Relaxed point defects in MgCdGe2As4 (I-4)

Each is one defect in a periodic cell, named by the atoms that it adds and removes. Nearby atoms may have rearranged, and its site needn't be the most stable one. Unless it was free, the lattice is the bulk crystal's, which may come from another functional.

One interstitial Ni atom (As24Cd6Ge12Mg6Ni, charge +2, atomic moments summing to 1.5 μB), relaxed in r2SCAN+rVV10:
49
Lattice="2.9747 -8.9241 -5.571 2.9747 8.9241 -5.571 8.9241 -2.9747 5.571" pbc="T T T"
Cd 5.945 -2.966 -8.41
Ge 8.759 0.001 -8.369
Cd 5.94 2.97 -8.348
As 4.506 -4.577 -6.898
As 7.399 -1.361 -6.927
As 4.443 1.337 -6.925
Ge 5.994 -5.965 -5.586
Mg 8.899 -2.96 -5.566
Ge 5.94 0.009 -5.567
Mg 2.99 3.002 -5.583
Mg 2.992 -3.002 -5.504
Ge 11.869 -0.014 -5.389
As 4.549 -7.431 -4.28
As 7.324 1.518 -4.255
As 7.309 -4.476 -4.195
As 13.184 -4.437 -4.184
As 4.652 -1.516 -4.195
As 4.635 4.46 -4.212
As 10.522 -1.549 -4.123
Ni 8.873 -8.94 -2.946
Ge 5.98 -2.988 -2.809
Cd 3.001 -0.028 -2.803
Cd 8.907 0.041 -2.775
Ge 5.977 2.975 -2.847
Cd 8.914 5.906 -2.802
Cd 8.95 -5.895 -2.747
Ge 11.897 -2.986 -2.734
Ge 11.865 2.995 -2.719
As 10.359 -10.122 -1.424
As 7.45 -7.711 -1.419
As 4.51 -4.307 -1.405
As 7.461 -1.687 -1.398
As 1.48 -1.616 -1.353
As 4.501 1.657 -1.432
As 7.363 4.332 -1.386
As 10.475 -4.335 -1.305
As 10.39 1.655 -1.318
Mg 5.972 -0.011 -0.171
Mg 6.002 -5.923 -0.056
Mg 11.808 5.925 -0.056
Ge 2.988 -3.007 -0.037
Ge 8.941 -2.982 0.012
Ge 8.871 3.024 -0.009
As 10.226 -7.38 1.447
As 7.6 -4.477 1.378
As 10.312 -1.485 1.357
As 4.276 -1.361 1.361
As 7.593 1.355 1.411
Ge 9.082 0.004 2.812

One interstitial Ni atom (As24Cd6Ge12Mg6Ni, charge +4), relaxed in r2SCAN+rVV10:
49
Lattice="2.9747 -8.9241 -5.571 2.9747 8.9241 -5.571 8.9241 -2.9747 5.571" pbc="T T T"
Cd 5.936 -2.978 -8.457
Ge 8.766 0.008 -8.381
Cd 5.952 2.919 -8.343
As 7.375 -1.353 -6.982
As 4.498 -4.571 -6.925
As 4.42 1.328 -6.918
Ge 5.985 -5.972 -5.622
Mg 8.856 -2.933 -5.592
Ge 5.93 0.009 -5.574
Mg 2.987 -3.037 -5.486
Ge 11.837 -0.011 -5.314
As 4.548 -7.445 -4.331
As 7.329 1.513 -4.286
As 7.309 -4.501 -4.234
As 13.15 -4.44 -4.195
As 4.67 -1.549 -4.217
As 4.641 4.456 -4.241
As 10.489 -1.585 -4.106
Ni 8.824 -8.906 -2.972
Cd 2.992 -0.055 -2.871
Ge 5.957 2.95 -2.864
Cd 8.941 -5.888 -2.785
Ge 5.987 -3.008 -2.816
Cd 8.885 0.041 -2.793
Cd 8.904 5.845 -2.8
Ge 11.87 -3.005 -2.706
Ge 11.873 2.987 -2.683
As 10.231 -10.087 -1.476
As 4.464 1.627 -1.483
As 7.487 -7.72 -1.438
As 4.503 -4.327 -1.43
As 7.482 -1.717 -1.422
As 1.501 -1.608 -1.367
As 7.306 4.322 -1.396
As 10.462 -4.39 -1.296
As 10.348 1.651 -1.325
Mg 5.964 -0.03 -0.235
Mg 6.007 -5.895 -0.052
Mg 11.794 5.901 -0.079
Ge 3.005 -3.006 -0.038
Ge 8.94 -3.006 0.015
Mg 11.893 0.045 -0.024
Ge 8.831 3.028 -0.006
As 10.297 -1.484 1.332
As 7.613 -4.5 1.395
As 4.32 -1.377 1.357
As 7.543 1.278 1.408
As 10.224 -7.408 1.495
Ge 9.076 -0.022 2.837

One interstitial Ni atom (As24Cd6Ge12Mg6Ni), loosely relaxed in r2SCAN+rVV10:
49
Lattice="2.9747 -8.9241 -5.571 2.9747 8.9241 -5.571 8.9241 -2.9747 5.571" pbc="T T T"
Cd 6.022 -3.014 -8.3
As 4.437 -4.641 -6.899
As 7.464 -1.312 -6.91
As 4.448 1.379 -6.923
Ge 5.998 -5.971 -5.573
Mg 8.933 -2.957 -5.55
Ge 5.943 0.024 -5.568
Ge 5.957 5.925 -5.571
Mg 2.993 8.87 -5.528
As 4.64 -7.473 -4.205
As 7.307 -4.448 -4.2
As 4.627 -1.505 -4.206
As 10.588 -1.483 -4.213
As 7.303 1.523 -4.214
As 4.63 4.422 -4.195
As 13.209 -4.466 -4.138
Ni 12.267 -6.518 -3.357
Ge 5.964 -8.928 -2.781
Cd 8.978 -5.967 -2.834
Cd 3 -5.945 -2.808
Ge 5.962 -2.99 -2.811
Ge 11.909 -2.924 -2.775
Cd 2.974 -0.011 -2.792
Cd 8.936 0.015 -2.812
Ge 5.98 2.973 -2.791
As 7.456 -7.592 -1.386
As 4.503 -4.309 -1.377
As 10.444 -4.295 -1.401
As 1.481 -1.656 -1.364
As 7.443 -1.655 -1.409
As 4.503 1.633 -1.394
As 10.458 1.651 -1.42
As 7.424 4.338 -1.371
As 10.475 -10.267 -1.331
Mg 5.863 -0.123 -0.081
Ge 8.918 2.943 -0.082
Ge 8.955 -8.917 -0.013
Mg 5.98 -5.954 -0.024
Mg 11.915 -5.918 -0.039
Ge 8.932 -2.98 -0.016
Mg 11.876 0.031 0.012
As 7.496 1.361 1.25
As 10.297 -7.402 1.343
As 7.602 -4.483 1.358
As 4.299 -1.506 1.402
As 10.274 -1.48 1.359
Ge 8.957 -5.947 2.746
Cd 6.002 -2.965 2.804
Ge 8.942 -0.018 2.76

One interstitial Ni atom (As24Cd6Ge12Mg6Ni, charge -2), loosely relaxed in r2SCAN+rVV10:
49
Lattice="2.9747 -8.9241 -5.571 2.9747 8.9241 -5.571 8.9241 -2.9747 5.571" pbc="T T T"
Mg 5.878 0.065 -10.97
Ge 8.824 0.148 -8.282
Cd 5.776 -2.955 -8.23
Cd 5.927 3.177 -8.065
As 7.485 -1.386 -6.964
As 4.432 1.246 -6.983
As 4.417 -4.633 -6.757
Mg 9.337 -3.108 -6.148
Ge 5.903 -0.142 -5.6
Ge 6.013 -5.989 -5.494
Ge 11.832 0.116 -5.467
Mg 8.754 3.178 -5.47
Mg 2.948 -2.974 -5.417
Ge 5.73 5.931 -5.402
As 7.853 -4.638 -4.605
As 10.487 -1.568 -4.304
As 7.22 1.446 -4.345
As 13.106 -4.535 -4.239
As 4.778 -1.686 -4.138
As 4.375 4.405 -4.08
As 4.506 -7.27 -4.037
Ge 6.223 -3.337 -2.889
Ge 5.893 2.912 -2.937
Ge 11.837 -3.016 -2.836
Cd 3.11 -0.213 -2.75
Cd 8.875 -0.005 -2.848
Cd 8.954 -6.01 -2.652
Ge 11.744 3.084 -2.672
As 7.871 4.122 -2.046
As 7.461 -1.69 -1.414
As 10.46 -4.316 -1.294
As 1.359 -1.558 -1.252
As 4.509 1.607 -1.33
As 10.368 1.578 -1.324
As 10.438 -10.132 -1.215
As 7.303 -7.462 -1.22
As 4.418 -4.011 -1.215
Ni 6.307 3.102 -0.618
Ge 8.972 -2.922 0.033
Mg 5.98 -0.103 -0.041
Mg 11.875 -0.089 -0.028
Ge 8.717 2.867 -0.03
As 4.1 -1.281 1.344
As 7.518 -4.311 1.427
As 10.363 -1.541 1.499
As 7.537 1.327 1.491
As 10.154 -7.326 1.55
Cd 5.958 -2.489 2.706
Ge 9.021 -0.035 2.871

One interstitial Ni atom (As24Cd6Ge12Mg6Ni, charge -4), loosely relaxed in r2SCAN+rVV10:
49
Lattice="2.9747 -8.9241 -5.571 2.9747 8.9241 -5.571 8.9241 -2.9747 5.571" pbc="T T T"
Mg 5.912 -0.142 -11.031
Ge 8.89 -0.024 -8.358
Cd 5.902 2.795 -8.365
As 4.246 -4.376 -7.866
Cd 6.517 -2.916 -7.65
As 4.35 1.49 -6.622
As 7.798 -1.045 -6.406
Ge 5.579 -5.769 -5.786
Ge 11.875 -0.021 -5.582
Mg 8.897 2.823 -5.572
Ge 5.946 5.866 -5.587
Ge 5.893 0.06 -5.398
Mg 9.019 -3.01 -5.28
As 7.218 -4.546 -4.296
As 4.633 -7.536 -4.237
As 4.549 -1.635 -4.237
As 10.649 -1.455 -4.013
As 7.25 1.511 -3.993
As 4.572 4.553 -4.048
As 13.609 -4.486 -3.64
Cd 9.066 -6.103 -3.097
Ge 5.945 -3.11 -2.828
Cd 2.963 -0.058 -2.791
Ge 11.978 2.792 -2.781
Ge 5.884 3.04 -2.687
Ge 12.046 -2.937 -2.621
Cd 8.896 -0.048 -2.581
As 7.5 -7.57 -1.479
As 10.385 -4.361 -1.491
As 4.462 -4.43 -1.382
As 1.48 -1.718 -1.365
As 4.319 1.727 -1.362
As 10.299 -10.454 -1.266
As 7.296 -1.742 -1.319
As 7.314 4.43 -1.33
As 10.39 1.661 -1.235
Ge 9.682 4.012 -0.608
Mg 11.985 -6.061 -0.35
Ge 8.834 -3.17 -0.051
Mg 5.876 0.104 -0.082
Mg 11.625 0.155 0.427
As 7.755 1.379 1.06
Ni 9.84 2.415 1.051
As 10.4 -7.469 1.247
As 4.276 -1.422 1.245
As 7.555 -4.642 1.407
As 10.063 -1.675 1.395
Cd 5.817 -2.982 2.645
Ge 8.605 -0.211 2.714

One interstitial Ni atom (As24Cd6Ge12Mg6Ni, charge -3, atomic moments summing to 0.6 μB), loosely relaxed in r2SCAN+rVV10:
49
Lattice="2.9747 -8.9241 -5.571 2.9747 8.9241 -5.571 8.9241 -2.9747 5.571" pbc="T T T"
Mg 5.893 0.02 -10.857
Cd 5.726 -2.995 -8.229
Ge 8.82 0.172 -8.242
Cd 5.925 3.176 -8.033
As 7.479 -1.415 -6.982
As 4.408 1.243 -6.967
As 4.436 -4.71 -6.726
Mg 9.417 -3.106 -6.235
Ge 5.882 -0.184 -5.611
Ge 6.074 -6.01 -5.473
Mg 2.942 -3.018 -5.435
Ge 11.823 0.122 -5.437
Ge 5.741 6.004 -5.423
Mg 8.715 3.222 -5.311
As 7.924 -4.652 -4.63
As 7.147 1.424 -4.352
As 10.465 -1.573 -4.304
As 13.072 -4.568 -4.239
As 4.324 4.464 -4.182
As 4.788 -1.756 -4.148
As 4.521 -7.247 -4.01
Ge 5.832 2.998 -3.026
Ge 6.261 -3.382 -2.864
Ge 11.837 -3.028 -2.844
Cd 3.17 -0.224 -2.774
Cd 8.849 0.013 -2.848
Cd 8.983 -6.104 -2.706
Ge 11.727 3.114 -2.654
As 7.877 4.138 -2.329
As 7.474 -1.698 -1.395
As 4.555 1.612 -1.358
As 10.462 -4.355 -1.32
As 1.365 -1.5 -1.266
As 10.278 1.662 -1.324
As 7.283 -7.413 -1.166
As 4.429 -4.017 -1.18
As 10.41 -10.234 -1.097
Ni 6.32 3.219 -0.743
Mg 11.8 -0.037 -0.095
Ge 9.023 -2.929 0.025
Mg 6.064 -0.029 -0.013
Ge 8.54 2.883 0.003
As 4.096 -1.171 1.307
As 7.553 -4.247 1.446
As 10.426 -1.564 1.494
As 10.149 -7.322 1.588
As 7.665 1.193 1.604
Cd 5.918 -2.412 2.69
Ge 9.039 -0.196 2.985

One interstitial Ni atom (As24Cd6Ge12Mg6Ni, charge -1, atomic moments summing to 0.6 μB), loosely relaxed in r2SCAN+rVV10:
49
Lattice="2.9747 -8.9241 -5.571 2.9747 8.9241 -5.571 8.9241 -2.9747 5.571" pbc="T T T"
Cd 5.92 -2.934 -8.375
As 7.458 -1.293 -6.952
As 4.521 -4.632 -6.906
As 4.446 1.426 -6.894
Mg 3.02 -2.993 -5.581
Ge 5.983 0.075 -5.578
Ge 6.032 -5.939 -5.548
Mg 8.937 -2.883 -5.545
Ge 11.904 -0.017 -5.544
Mg 2.938 2.902 -5.36
As 4.682 -1.509 -4.255
As 4.664 -7.437 -4.209
As 7.352 -4.422 -4.183
As 13.302 -4.294 -4.204
As 7.306 1.581 -4.171
As 4.631 4.51 -4.213
As 10.54 -1.43 -4.111
Ge 5.982 -8.934 -2.815
Cd 2.961 -5.936 -2.85
Ge 5.996 -2.952 -2.796
Ge 11.937 -2.902 -2.768
Ge 5.986 3.093 -2.791
Cd 8.871 -5.944 -2.677
Cd 3.215 -0.058 -2.665
Cd 8.895 0.089 -2.676
Ge 11.824 2.86 -2.729
As 7.438 4.53 -1.469
As 4.483 -4.295 -1.432
As 10.516 -4.329 -1.404
As 1.5 -1.659 -1.447
As 10.402 -10.278 -1.347
As 7.399 -7.621 -1.33
As 7.462 -1.643 -1.325
As 4.614 1.705 -1.337
As 10.302 1.58 -1.049
Ge 2.997 -2.942 -0.059
Mg 0.098 0.035 -0.08
Mg 5.936 -5.911 -0.031
Ge 8.972 -3.058 -0.013
Mg 6.134 0.105 0.045
Ge 8.872 3.225 0.005
Ni 9.155 0.099 0.582
As 10.263 -7.396 1.33
As 7.631 -4.551 1.335
As 4.346 -1.378 1.259
As 7.669 1.671 1.423
As 10.285 -1.697 1.518
Cd 6.032 -2.898 2.587
Ge 8.958 -0.029 2.879

One interstitial Ni atom (As24Cd6Ge12Mg6Ni, charge +1, atomic moments summing to 0.8 μB), loosely relaxed in r2SCAN+rVV10:
49
Lattice="2.9747 -8.9241 -5.571 2.9747 8.9241 -5.571 8.9241 -2.9747 5.571" pbc="T T T"
Mg 5.99 -0.049 -11.079
Cd 6.079 -3.031 -8.329
As 7.459 -1.284 -6.957
As 4.453 1.368 -6.956
As 4.389 -4.652 -6.873
Ge 6.061 -5.943 -5.577
Mg 8.938 -2.937 -5.6
Ge 5.935 0.02 -5.586
As 4.649 -7.419 -4.233
As 7.331 -4.401 -4.201
As 4.631 -1.501 -4.212
As 10.573 -1.487 -4.23
As 7.313 1.505 -4.243
As 4.65 4.395 -4.227
As 13.176 -4.476 -4.137
Ni 12.349 -6.557 -3.277
Ge 5.971 -8.901 -2.813
Cd 3.006 -5.931 -2.806
Cd 8.944 -5.933 -2.79
Ge 5.958 -2.969 -2.801
Ge 11.872 -2.92 -2.77
Cd 2.969 -0.03 -2.789
Cd 8.92 -0.002 -2.824
Ge 5.991 2.939 -2.817
Cd 8.934 5.934 -2.785
As 7.446 -7.593 -1.387
As 4.504 -4.301 -1.38
As 10.43 -4.283 -1.371
As 1.469 -1.658 -1.36
As 7.435 -1.64 -1.393
As 4.509 1.628 -1.41
As 10.461 1.623 -1.433
As 7.404 4.301 -1.378
As 10.425 -10.305 -1.321
Mg 5.892 -0.084 -0.052
Ge 8.955 2.945 -0.104
Ge 8.943 -8.91 -0.006
Mg 5.977 -5.946 -0.031
Mg 11.885 -5.902 0.005
Ge 2.987 -2.99 -0.013
Ge 8.908 -2.978 -0.004
Mg 11.886 0.007 -0.008
As 7.528 1.416 1.324
As 10.282 -7.408 1.358
As 7.59 -4.486 1.366
As 4.298 -1.492 1.39
As 10.281 -1.492 1.352
Ge 8.946 -5.945 2.751
Ge 8.958 -0.102 2.813

One interstitial Ni atom (As24Cd6Ge12Mg6Ni, charge +3, atomic moments summing to 0.7 μB), loosely relaxed in r2SCAN+rVV10:
49
Lattice="2.9747 -8.9241 -5.571 2.9747 8.9241 -5.571 8.9241 -2.9747 5.571" pbc="T T T"
Mg 5.99 -0.045 -11.018
Cd 5.947 -3.016 -8.304
Ge 8.947 -0.005 -8.314
As 7.446 -1.324 -6.939
As 4.468 1.354 -6.932
As 4.45 -4.604 -6.836
Mg 8.962 -2.984 -5.635
Ge 5.955 0.004 -5.561
Mg 3.105 3.037 -5.551
Ge 5.97 -5.945 -5.507
Ge 11.863 0.019 -5.463
As 4.653 -7.454 -4.154
As 7.294 -4.377 -4.227
As 4.587 -1.486 -4.238
As 10.544 -1.54 -4.172
As 7.28 1.531 -4.219
As 4.674 4.534 -4.185
As 13.232 -4.439 -4.097
Cd 2.999 0.124 -2.888
Cd 3.02 -5.952 -2.764
Ge 5.909 -2.959 -2.801
Cd 8.817 -0.09 -2.844
Ge 5.975 3.004 -2.794
Cd 8.848 -5.875 -2.74
Ge 11.891 -2.956 -2.719
As 10.408 1.644 -1.609
As 7.454 -7.597 -1.352
As 4.488 -4.291 -1.367
As 7.332 -1.625 -1.365
As 1.523 -1.532 -1.378
As 4.46 1.709 -1.406
As 7.497 4.269 -1.379
As 10.41 -4.284 -1.345
As 10.378 -10.331 -1.158
Mg 5.964 -5.94 -0.014
Mg 11.847 -5.935 0.032
Ge 8.842 -2.964 -0.019
Ge 3.029 -2.909 -0.011
Mg 5.866 0.033 -0.015
Ni 9.468 0.721 0.164
Ge 8.863 3.017 0.177
As 10.072 -1.274 1.297
As 10.269 -7.429 1.439
As 7.564 -4.458 1.384
As 4.336 -1.449 1.418
As 7.593 1.315 1.486
Ge 9.019 -5.829 2.762
Cd 5.986 -2.924 2.812
Ge 8.871 -0.057 3.084
